Relaxed structures: Immm Rb2PtS2(001) on P42/mnm SnO2(100)

3 cells of Rb2PtS2(001) on 5 of SnO2(100), with [110] along [012]; the film is strained by −1.5% and −2.5% in the plane and +1.3% along its normal. The learned potential PET-MAD placed the film on the substrate, for up to three pairs of terminations. DFT then relaxed up to 6 Å on each side of the interface, with the rest of the substrate held and the rest of the film rigid, and the same atoms of each slab alone.

The interface (80 O, 15 Pt, 30 Rb, 30 S and 40 Sn atoms), relaxed in r2SCAN+rVV10:
195
Lattice="-6.4097 4.7519 0 -3.2048 -9.5039 0 0 0 60.48" pbc="T T F"
O -3.206 -7.779 7.841
O -6.411 -3.027 7.841
O -3.206 -3.027 7.841
O -6.41 1.725 7.841
O -3.206 1.725 7.841
Sn -4.808 -7.183 8.875
Sn -8.013 -2.431 8.875
Sn -4.808 -2.431 8.875
Sn -1.603 -2.431 8.875
Sn -4.808 2.321 8.875
O -6.41 -6.079 9.734
O -3.205 -6.079 9.734
O -6.41 -1.327 9.734
O -3.205 -1.327 9.734
O -6.41 3.425 9.734
O -8.013 -3.779 10.392
O -4.809 -3.779 10.392
O -1.604 -3.779 10.392
O -4.809 0.973 10.392
O -1.604 0.973 10.392
Sn -3.206 -9.499 11.277
Sn -6.411 -4.747 11.277
Sn -3.206 -4.747 11.277
Sn -6.411 0.005 11.277
Sn -3.206 0.005 11.277
O -8.013 -5.681 12.184
O -4.809 -5.681 12.184
O -8.013 -0.93 12.184
O -4.809 -0.93 12.184
O -1.604 -0.93 12.184
O -3.205 -8.053 12.736
O -6.41 -3.301 12.736
O -3.205 -3.301 12.736
O -6.41 1.451 12.736
O -3.205 1.451 12.736
Sn -4.807 -7.128 13.649
Sn -8.012 -2.376 13.649
Sn -4.807 -2.376 13.649
Sn -1.602 -2.376 13.649
Sn -4.807 2.376 13.649
O -6.41 -6.204 14.572
O -3.205 -6.204 14.572
O -6.41 -1.452 14.572
O -3.205 -1.452 14.572
O -6.41 3.3 14.572
O -8.012 -3.828 15.101
O -4.807 -3.828 15.101
O -1.602 -3.828 15.101
O -4.807 0.923 15.101
O -1.602 0.924 15.101
Sn -6.41 -4.752 16.024
Sn -3.205 -4.752 16.024
Sn -6.41 0 16.024
Sn -3.205 0 16.024
Sn 0 0 16.024
O -8.012 -5.676 16.948
O -4.807 -5.676 16.948
O -8.012 -0.924 16.948
O -4.807 -0.923 16.948
O -1.602 -0.923 16.948
O -3.205 -8.052 17.477
O -6.41 -3.299 17.477
O -3.205 -3.3 17.477
O -6.41 1.452 17.477
O -3.205 1.452 17.477
Sn -4.807 -7.128 18.401
Sn -8.012 -2.376 18.401
Sn -4.807 -2.376 18.401
Sn -1.602 -2.376 18.401
Sn -4.807 2.376 18.401
O -6.41 -6.204 19.324
O -3.205 -6.204 19.324
O -6.41 -1.452 19.324
O -3.205 -1.452 19.324
O -6.41 3.3 19.324
O -8.012 -3.828 19.853
O -4.807 -3.828 19.853
O -1.602 -3.828 19.853
O -4.807 0.923 19.853
O -1.602 0.924 19.853
Sn -6.41 -4.752 20.777
Sn -3.205 -4.752 20.777
Sn -6.41 0 20.777
Sn -3.205 0 20.777
Sn 0 0 20.777
O -8.016 -5.666 21.712
O -4.806 -5.664 21.708
O -8.008 -0.917 21.712
O -4.805 -0.922 21.722
O -1.603 -0.92 21.722
O -3.197 -8.055 22.239
O -3.206 1.453 22.232
O -6.403 -3.324 22.271
O -3.205 -3.324 22.273
O -6.415 1.434 22.263
Sn -4.805 -7.122 23.132
Sn -8.011 -2.373 23.148
Sn -4.805 2.379 23.138
Sn -4.805 -2.386 23.165
Sn -1.603 -2.382 23.16
O -6.412 -6.17 24.067
O -3.202 -6.17 24.071
O -6.401 -1.43 24.092
O -3.206 -1.447 24.114
O -6.411 3.306 24.107
O -1.601 1.018 24.636
O -8.012 -3.703 24.705
O -1.616 -3.71 24.745
O -4.793 1.04 24.681
O -4.797 -3.693 24.778
Sn -6.398 -4.801 25.542
Sn -6.415 -0.026 25.531
Sn -3.19 -0.038 25.539
Sn -6.411 4.721 25.539
Sn -3.204 -4.844 25.591
O -4.819 -5.547 26.613
O -8.005 -5.338 26.662
O -7.987 -0.7 26.665
O -4.812 -0.452 26.724
O -1.594 -0.429 26.727
Rb -3.89 2.173 28.302
Rb -3.213 -7.308 28.831
Rb -6.148 -1.076 29.09
S -2.388 -4.763 31.007
Pt -4.66 -4.181 31.013
S -6.948 -3.616 31.013
Pt -1.451 -2.612 31.024
S -3.712 -2.055 31.024
S -0.521 -0.468 31.018
S -5.586 -6.325 31.055
Pt -7.874 -5.761 31.083
S -5.589 1.579 31.068
Rb -3.043 0.545 32.839
Rb -3.052 -7.37 32.907
Rb -6.257 -1.031 32.931
Rb -3.046 -3.408 34.046
Rb -6.25 -4.986 34.061
Rb -6.261 2.929 34.065
Pt -4.651 -8.159 35.965
S -3.732 -5.993 35.965
S -8.775 -3.988 35.968
S -5.571 -2.404 35.968
Pt -7.856 -1.823 35.965
S -2.366 -0.82 35.968
Pt -4.651 -0.239 35.965
S -6.937 0.343 35.965
S -3.732 1.927 35.965
Rb -6.253 -4.991 37.888
Rb -3.048 -3.407 37.888
Rb -6.253 2.929 37.888
Rb -3.047 -7.365 39.006
Rb -6.252 -1.03 39.006
Rb -3.047 0.554 39.006
S -5.571 -6.364 40.93
Pt -7.856 -5.783 40.926
S -2.366 -4.78 40.93
Pt -4.651 -4.199 40.926
S -6.937 -3.617 40.926
Pt -1.446 -2.615 40.926
S -3.732 -2.034 40.926
S -0.527 -0.45 40.926
S -5.571 1.556 40.93
Rb -3.048 -7.367 42.849
Rb -6.253 -1.031 42.849
Rb -3.048 0.553 42.849
Rb -6.252 -4.989 43.967
Rb -3.047 -3.405 43.967
Rb -6.252 2.93 43.967
Pt -4.651 -8.159 45.887
S -3.732 -5.993 45.888
S -8.775 -3.988 45.891
S -5.571 -2.404 45.891
Pt -7.856 -1.823 45.887
S -2.366 -0.82 45.891
Pt -4.651 -0.239 45.887
S -6.937 0.343 45.888
S -3.732 1.927 45.888
Rb -6.252 -4.993 47.829
Rb -3.047 -3.409 47.829
Rb -6.252 2.927 47.829
Rb -3.05 -7.367 48.888
Rb -6.255 -1.031 48.888
Rb -3.05 0.553 48.888
S -5.577 -6.364 50.862
Pt -7.86 -5.784 50.862
S -2.372 -4.78 50.862
Pt -4.655 -4.2 50.862
S -6.939 -3.62 50.863
Pt -1.451 -2.616 50.862
S -3.734 -2.036 50.863
S -0.529 -0.452 50.863
S -5.577 1.556 50.862
Rb -3.05 -7.365 52.604
Rb -6.254 -1.029 52.604
Rb -3.05 0.555 52.604

The strained slab of Immm Rb2PtS2(001) alone (15 Pt, 30 Rb and 30 S atoms), relaxed in r2SCAN+rVV10:
75
Lattice="-6.4097 4.7519 0 -3.2048 -9.5039 0 0 0 38.4" pbc="T T F"
Rb -3.039 -7.364 7.556
Rb -6.244 -1.028 7.556
Rb -3.039 0.556 7.556
Pt -7.846 -5.782 9.236
Pt -4.641 -4.198 9.236
Pt -1.436 -2.614 9.236
S -5.561 -6.361 9.26
S -2.357 -4.777 9.26
S -6.925 -3.618 9.257
S -3.721 -2.034 9.257
S -0.516 -0.45 9.257
S -5.561 1.559 9.26
Rb -3.038 -7.367 11.248
Rb -6.242 -1.031 11.248
Rb -3.038 0.553 11.248
Rb -6.243 -4.989 12.286
Rb -3.038 -3.405 12.286
Rb -6.243 2.931 12.286
Pt -4.641 -8.158 14.24
S -3.721 -5.992 14.241
S -8.765 -3.987 14.244
S -5.56 -2.403 14.244
Pt -7.845 -1.822 14.24
S -2.355 -0.819 14.244
Pt -4.641 -0.238 14.24
S -6.926 0.343 14.241
S -3.721 1.927 14.241
Rb -6.243 -4.99 16.164
Rb -3.038 -3.406 16.164
Rb -6.243 2.93 16.164
Rb -3.037 -7.364 17.282
Rb -6.241 -1.029 17.282
Rb -3.037 0.555 17.282
S -5.56 -6.363 19.205
Pt -7.845 -5.782 19.201
S -2.355 -4.779 19.205
Pt -4.641 -4.198 19.201
S -6.926 -3.616 19.202
Pt -1.436 -2.614 19.201
S -3.721 -2.033 19.202
S -0.516 -0.449 19.202
S -5.56 1.557 19.205
Rb -3.038 -7.366 21.125
Rb -6.243 -1.03 21.125
Rb -3.038 0.554 21.125
Rb -6.241 -4.989 22.243
Rb -3.037 -3.405 22.243
Rb -6.241 2.931 22.243
Pt -4.641 -8.158 24.162
S -3.721 -5.992 24.163
S -8.765 -3.987 24.166
S -5.56 -2.403 24.166
Pt -7.845 -1.822 24.162
S -2.355 -0.819 24.166
Pt -4.641 -0.238 24.162
S -6.926 0.343 24.163
S -3.721 1.927 24.163
Rb -6.241 -4.992 26.104
Rb -3.037 -3.408 26.104
Rb -6.241 2.928 26.104
Rb -3.04 -7.366 27.163
Rb -6.245 -1.03 27.163
Rb -3.04 0.554 27.163
S -5.567 -6.363 29.138
Pt -7.85 -5.783 29.137
S -2.362 -4.779 29.138
Pt -4.645 -4.199 29.137
S -6.929 -3.619 29.138
Pt -1.44 -2.615 29.137
S -3.724 -2.035 29.138
S -0.519 -0.451 29.138
S -5.567 1.556 29.138
Rb -3.039 -7.364 30.879
Rb -6.244 -1.028 30.879
Rb -3.039 0.556 30.879
